Relaxed structures from a DFT study of these cases:
- W vacancy in W (Im-3m)
- interstitial W in W (Im-3m)

They can include metastable forms and reference structures, such as a clean host or a free molecule. Learned potentials proposed many of the starting structures, and made any amorphous part.

A periodic cell (W109), relaxed in r2SCAN:
109
Lattice="0 9.507 -9.507 -9.507 9.507 0 9.507 0 9.507" pbc="T T T"
W -7.709 17.524 -8.019
W -1.609 11.131 -7.945
W -4.749 14.263 -7.921
W -3.223 9.561 -6.321
W 0.009 9.593 -6.342
W -3.16 12.686 -6.342
W -6.32 15.837 -6.332
W -9.174 15.094 -5.588
W -1.579 7.915 -4.756
W 1.579 7.919 -4.761
W -1.585 11.103 -4.751
W 1.581 11.104 -4.755
W -1.574 14.261 -4.756
W -4.749 17.426 -4.758
W -4.725 11.067 -4.741
W -4.686 14.252 -4.747
W -7.503 13.99 -4.485
W -6.319 9.482 -3.161
W -3.147 9.492 -3.163
W 0 9.501 -3.175
W 3.147 9.513 -3.184
W -9.496 12.672 -3.167
W -3.141 12.663 -3.158
W -0.002 12.678 -3.173
W 3.147 12.683 -3.178
W -3.16 15.847 -3.181
W -3.196 6.345 -3.146
W -0.009 6.334 -3.083
W 3.222 6.355 -3.115
W -6.21 12.545 -3.04
W -1.597 4.746 -1.568
W -4.737 7.918 -1.586
W -1.582 7.921 -1.572
W 1.584 7.925 -1.573
W 4.725 7.935 -1.609
W -7.922 11.067 -1.562
W -4.698 11.059 -1.554
W -1.566 11.087 -1.582
W 1.566 11.094 -1.589
W 4.698 11.122 -1.617
W -4.725 14.246 -1.562
W -1.585 14.256 -1.598
W 1.581 14.26 -1.599
W -1.609 17.45 -1.626
W 1.608 4.731 -1.545
W 6.209 9.636 -0.131
W -3.223 15.826 -0.056
W 0.009 15.848 -0.088
W 0 3.167 -0.002
W -3.162 6.335 0.004
W 0.003 6.331 0.012
W 3.16 6.334 0.01
W -6.284 9.526 -0.021
W -3.147 9.498 0.008
W 0.002 9.503 0.002
W 3.141 9.518 -0.013
W 9.495 9.509 -0.004
W -6.319 12.666 0.023
W -3.147 12.668 0.013
W 0 12.68 0.004
W 3.147 12.689 -0.008
W 7.503 8.192 1.314
W 1.597 1.601 1.577
W -1.582 4.758 1.584
W 1.582 4.753 1.589
W 4.748 4.755 1.587
W -4.707 7.919 1.586
W -1.575 7.919 1.586
W 1.574 7.92 1.585
W 4.685 7.929 1.576
W -4.737 11.091 1.587
W -1.582 11.077 1.584
W 1.584 11.078 1.58
W 4.725 11.115 1.57
W -1.58 14.262 1.59
W 1.579 14.267 1.586
W 9.173 7.088 2.417
W 3.222 12.62 3.15
W 3.196 0.023 3.176
W -0.003 3.181 3.162
W 3.162 3.173 3.166
W -3.157 6.339 3.166
W 0 6.337 3.168
W 3.157 6.335 3.17
W 6.32 6.345 3.161
W -3.162 9.501 3.17
W 0.003 9.493 3.174
W 3.16 9.495 3.171
W -0.009 12.589 3.171
W -3.196 12.651 3.16
W 4.737 1.583 4.749
W 4.707 4.755 4.75
W -1.582 7.922 4.747
W 7.709 4.657 4.848
W 1.575 4.755 4.75
W 1.582 7.916 4.753
W 4.748 7.918 4.75
W -1.597 11.073 4.76
W 1.608 11.05 4.774
W 6.319 0.008 6.313
W -0.003 6.343 6.324
W 3.162 6.339 6.332
W 0 9.507 6.338
W 6.284 3.148 6.357
W 7.921 1.607 7.898
W 4.737 4.756 7.922
W 1.596 7.929 7.904
W 6.319 3.192 9.497
W 3.196 6.329 9.482

A periodic cell (W109), relaxed in r2SCAN:
109
Lattice="0 9.507 -9.507 -9.507 9.507 0 9.507 0 9.507" pbc="T T T"
W -1.582 11.137 -7.921
W -4.739 14.262 -7.923
W -7.929 17.423 -7.922
W -3.193 9.533 -6.331
W 0.008 9.524 -6.332
W -3.164 12.682 -6.337
W -6.251 15.835 -6.336
W 0.751 6.67 -5.588
W -1.582 7.916 -4.762
W -4.753 11.074 -4.759
W -1.582 11.095 -4.758
W -1.584 14.262 -4.76
W 1.592 11.158 -4.747
W -7.827 14.046 -4.659
W -4.736 14.247 -4.748
W -4.713 17.452 -4.733
W 1.855 8.341 -4.485
W 3.172 6.348 -3.167
W -3.176 9.484 -3.184
W -6.318 12.621 -3.151
W -3.178 12.656 -3.195
W -0.003 12.684 -3.181
W -3.17 15.844 -3.17
W 0.004 6.328 -3.084
W -0.018 9.559 -3.115
W 3.299 9.634 -3.04
W 1.592 4.74 -1.568
W -1.584 4.755 -1.572
W -4.757 7.903 -1.59
W -1.588 7.921 -1.573
W 4.777 7.922 -1.562
W -4.785 11.035 -1.618
W -7.926 11.074 -1.585
W -1.598 11.062 -1.61
W 1.598 11.119 -1.562
W 4.785 11.146 -1.554
W -1.606 14.235 -1.626
W -4.777 14.258 -1.609
W 1.588 14.259 -1.598
W -1.591 17.441 -1.603
W 1.607 7.946 -1.546
W -3.299 12.546 -0.132
W 0.018 12.621 -0.056
W -0.003 15.853 -0.088
W -3.16 3.19 0.007
W 0.002 3.175 0.004
W -3.166 6.339 0.002
W 0.006 6.34 0.012
W 3.17 6.337 -0.002
W -9.498 9.533 -0.025
W -6.351 9.484 -0.008
W -3.181 9.478 -0.013
W 0.003 9.497 0.009
W 3.178 9.524 0.023
W 6.319 9.56 -0.021
W -6.362 12.656 -0.01
W 3.176 12.697 0.013
W -3.172 15.832 -0.004
W 3.164 15.844 0.004
W -1.854 13.84 1.313
W 7.827 8.135 1.488
W 1.581 1.589 1.586
W 4.713 4.728 1.561
W -1.582 4.762 1.586
W 1.579 4.755 1.583
W -4.74 7.921 1.58
W -1.583 7.911 1.585
W 1.585 7.919 1.589
W 4.736 7.934 1.576
W -1.592 11.022 1.576
W -4.777 11.062 1.57
W 1.582 11.085 1.587
W 4.753 11.107 1.587
W 1.582 14.264 1.59
W -0.75 15.511 2.417
W -6.283 9.559 3.15
W 6.283 3.114 3.186
W -0.002 3.18 3.166
W 3.159 3.177 3.165
W -3.156 6.34 3.174
W 0 6.337 3.168
W 3.156 6.334 3.162
W 6.252 6.346 3.164
W -3.158 9.497 3.17
W 0.002 9.494 3.17
W 3.164 9.499 3.166
W 3.193 12.648 3.159
W -0.007 12.657 3.16
W 1.582 7.912 4.75
W 1.582 11.044 4.75
W 4.778 1.612 4.766
W 1.583 4.763 4.751
W 4.741 4.753 4.755
W 7.93 4.758 4.75
W -1.579 7.919 4.752
W 4.74 7.918 4.752
W -1.581 11.085 4.75
W 6.363 0.017 6.346
W 3.181 3.196 6.349
W 6.352 3.19 6.344
W -0.006 6.334 6.324
W 3.166 6.335 6.334
W 6.343 6.337 6.332
W -0.002 9.499 6.332
W 3.161 9.484 6.328
W 9.499 3.141 6.361
W 7.927 1.6 7.921
W 4.758 4.771 7.925
W 1.584 7.918 7.907
